Relaxed structures from a DFT study of a free-standing (111) film of 5 cation layers cut from non-polar orthorhombic (Pbcn) ZrO2; indexed on a 5.0 × 5.6 × 5.2 Å cell, with 2 × (O replaced by NH) on each face per 48 Å² cell

They can include metastable forms, forms that only their symmetry keeps from distorting, and reference structures, such as a clean host or a free molecule. Many lattices were held, and may come from another functional. Learned potentials proposed many of the starting structures, and made any amorphous part.

A film (4 H, 4 N, 36 O and 20 Zr atoms), relaxed in r2SCAN+rVV10:
64
Lattice="7.2216 0 0 -3.5017 6.6749 0 0 0 31.6" pbc="T T F"
H 5.004 2.845 7.015
H 3.558 2.074 7.243
N 4.296 2.6 7.694
O 0.728 5.802 8.902
O 1.941 1.475 9.04
O 4.225 5.456 9.261
O -1.015 3.719 9.62
Zr -1.111 6.262 9.562
Zr 4.224 3.159 9.663
Zr 0.699 2.773 10.036
Zr 2.375 6.063 10
N 2.35 3.93 10.378
O 4.483 1.227 10.573
O 0.081 1.005 10.914
O -0.892 6.07 11.548
O 2.101 5.963 12.043
O 4.427 3.607 12.053
O 0.408 3.356 12.246
Zr 4.125 0.791 12.528
Zr 2.489 4.016 12.56
Zr 0.43 1.112 12.917
O 2.4 1.847 12.887
Zr -1.2 4.524 12.921
O 5.744 1.577 13.519
O -2.771 5.917 13.632
O 0.179 5.877 13.913
O 2.585 4.118 14.635
O -1.574 3.977 14.893
O 0.613 1.747 15.035
O 3.88 1.437 15.601
Zr 4.107 5.404 15.63
Zr 5.862 2.085 15.674
Zr 0.479 5.913 15.918
Zr 2.235 2.594 15.959
O 2.461 6.561 15.986
O -1.494 6.256 16.555
O 0.696 4.023 16.699
O 3.76 3.88 16.956
O -1.053 2.119 17.677
O 1.896 2.085 17.96
O 0.599 6.429 18.07
Zr 2.19 0.213 18.671
Zr 0.321 3.474 18.669
O 3.941 6.153 18.704
Zr 3.853 3.985 19.031
Zr 5.717 0.533 19.067
O -1.285 4.645 19.342
O 1.914 4.397 19.537
O 4.251 2.043 19.552
O 0.015 1.931 20.045
O 2.544 0.325 20.673
O 5.361 0.1 21.023
N 3.994 4.076 21.214
Zr 3.973 1.943 21.594
Zr -1.574 5.233 21.552
Zr 2.123 4.846 21.934
Zr 0.238 1.745 22.03
O 0.139 4.287 21.972
O 2.123 2.55 22.333
O -2.815 6.531 22.55
O 5.62 2.203 22.691
N 2.057 5.401 23.903
H 2.796 5.927 24.352
H 1.35 5.157 24.585

A film (4 H, 4 N, 36 O and 20 Zr atoms), relaxed in r2SCAN+rVV10:
64
Lattice="7.2216 0 0 -3.5017 6.6749 0 0 0 30.4" pbc="T T F"
H -0.028 0.568 6.994
H 5.868 1.497 7.142
N 6.641 1.098 7.664
O 0.896 5.718 8.209
O 2.142 1.124 8.255
O 4.189 5.274 8.712
Zr -0.976 5.906 8.901
Zr 0.719 2.389 9.022
N -0.947 3.675 8.968
Zr 2.466 6.237 9.23
Zr 4.398 3.199 9.392
O 2.268 3.622 9.775
O 4.606 1.223 9.958
O 0.207 1.005 10.358
O -0.791 6.006 10.917
O 2.123 5.868 11.289
O 4.404 3.673 11.392
Zr 4.169 0.676 11.897
Zr 2.367 3.975 11.945
O 0.406 3.35 11.955
Zr 0.497 1.171 12.348
O 2.491 1.805 12.257
Zr -1.19 4.553 12.345
O 5.741 1.501 12.911
O -2.707 5.965 13.05
O 0.22 5.854 13.334
O 2.653 4.087 13.983
O -1.612 3.947 14.299
O 0.633 1.763 14.462
O 3.879 1.45 15.044
Zr 5.869 2.059 15.044
Zr 4.1 5.394 15.014
Zr 2.245 2.617 15.388
Zr 0.476 5.95 15.36
O 2.466 6.56 15.359
O -1.51 6.246 15.941
O 0.734 4.063 16.104
O 3.691 3.924 16.418
O -1.098 2.156 17.069
O 1.83 2.045 17.351
O 0.603 6.507 17.492
Zr 2.127 0.164 18.053
Zr 0.314 3.457 18.059
O 3.854 6.203 18.145
Zr 5.679 0.657 18.505
Zr 3.979 4.033 18.456
O -1.283 4.66 18.451
O 1.943 4.335 19.011
O 4.222 2.14 19.113
O -0.084 2.001 19.484
O 2.416 0.332 20.044
O 5.24 0.111 20.443
O 4.077 4.381 20.628
Zr 1.948 4.811 21.011
Zr 3.88 1.773 21.172
N 0.071 4.333 21.427
Zr -1.595 5.618 21.376
Zr 0.102 2.1 21.5
O 2.157 2.735 21.695
O 0.481 0.205 22.143
O 5.452 2.29 22.192
N 3.204 0.234 22.735
H 0.476 6.51 23.258
H 2.651 0.762 23.406

A film (4 H, 4 N, 36 O and 20 Zr atoms), relaxed in r2SCAN+rVV10:
64
Lattice="7.2216 0 0 -3.5017 6.6749 0 0 0 29.9" pbc="T T F"
H 0.241 1.563 7.015
H 1.728 2.164 7.233
N 0.919 1.807 7.734
O 5.347 2.47 8.335
O 3.373 0.127 8.373
O 3.446 5.774 8.562
Zr 1.465 0.076 9.112
Zr 5.152 0.509 9.141
Zr -0.094 3.159 9.385
Zr 3.865 3.727 9.37
O 1.861 3.64 9.564
O -1.501 4.728 9.625
O -0.132 1.219 10.13
O 4.198 1.976 10.467
O 1.342 6.183 10.86
O 2.011 0.217 11.123
O 3.721 4.562 11.259
N -0.056 3.468 11.49
Zr 1.73 4.469 11.94
Zr -1.589 4.881 12.008
Zr 3.811 0.96 12.2
Zr 0.414 1.428 12.221
O 2.297 2.4 12.606
O 5.713 1.214 12.856
O 0.167 5.653 13.04
O -2.57 6.417 13.356
O 5.071 3.858 13.673
O 2.336 4.635 13.985
O 0.297 2.426 14.201
O 3.731 1.202 14.43
Zr 5.592 2.216 14.807
Zr 2.202 2.637 14.885
Zr 4.149 5.371 15.016
Zr 0.759 5.792 15.094
O 6.121 0.131 15.472
O -1.168 5.582 15.7
O 4.015 3.373 15.916
O 1.28 4.15 16.228
O 1.7 1.591 16.545
O -1.038 2.354 16.861
O 4.139 0.118 17.045
O 4.053 5.608 17.295
Zr 6.041 0.372 17.702
Zr -1.286 6.579 17.68
Zr 0.719 3.126 17.893
Zr 4.621 3.538 17.96
N -0.815 4.539 18.411
O 2.63 3.446 18.643
O 0.619 1.115 18.778
O 5.008 1.824 19.042
O 2.152 6.031 19.434
O 2.762 0.113 19.771
O 0.63 3.278 20.276
O 4.489 4.367 20.338
Zr 2.485 4.28 20.532
Zr -0.777 4.848 20.516
Zr 4.698 0.823 20.76
Zr 1.164 1.256 20.789
O 2.905 2.233 21.34
O 6.478 1.204 21.528
O 1.003 5.537 21.567
N -1.79 6.201 22.168
H -2.597 5.843 22.67
H -1.11 6.445 22.885

A film (4 H, 4 N, 36 O and 20 Zr atoms), relaxed in r2SCAN+rVV10:
64
Lattice="7.2216 0 0 -3.5017 6.6749 0 0 0 30" pbc="T T F"
H 0.302 1.637 7.018
H 1.815 2.151 7.279
N 0.962 1.874 7.757
O 5.325 2.513 8.366
O 3.348 0.218 8.494
O 3.455 5.717 8.598
Zr 1.424 0.097 9.193
Zr 5.177 0.543 9.23
Zr -0.084 3.096 9.401
Zr 3.87 3.742 9.434
O 1.869 3.615 9.801
O -1.498 4.697 9.8
N -0.126 1.253 10.192
O 4.251 2.028 10.577
O 1.296 6.172 10.919
O 2.047 0.205 11.217
O 3.704 4.646 11.346
O -0.061 3.491 11.605
Zr 1.762 4.488 11.987
Zr -1.606 4.912 12.076
Zr 3.814 0.968 12.252
Zr 0.422 1.383 12.255
O 2.278 2.416 12.641
O 5.727 1.186 12.927
O 0.169 5.631 13.103
O -2.566 6.402 13.41
O 5.063 3.844 13.718
O 2.355 4.641 14.03
O 0.294 2.458 14.241
O 3.721 1.204 14.467
Zr 5.601 2.21 14.854
Zr 2.201 2.648 14.91
Zr 4.157 5.356 15.088
Zr 0.758 5.793 15.146
O 6.138 0.125 15.533
O -1.158 5.546 15.758
O 4.003 3.363 15.969
O 1.295 4.159 16.281
O 1.703 1.602 16.588
O -1.033 2.373 16.897
O 4.132 0.143 17.072
O 4.08 5.587 17.358
Zr 6.046 0.361 17.747
Zr -1.286 6.621 17.743
Zr 0.743 3.092 17.923
Zr 4.596 3.516 18.012
O -0.802 4.513 18.394
O 2.654 3.358 18.653
O 0.591 1.123 18.782
O 5.063 1.832 19.08
O 2.105 5.976 19.422
N 2.764 0.076 19.807
O 0.634 3.307 20.199
O 4.488 4.39 20.198
Zr 2.487 4.263 20.565
Zr -0.779 4.908 20.598
Zr 4.682 0.787 20.77
Zr 1.215 1.233 20.806
O 2.904 2.288 21.402
O 6.512 1.11 21.505
O 1.031 5.492 21.633
N -1.827 6.131 22.242
H -2.681 5.855 22.719
H -1.169 6.367 22.982
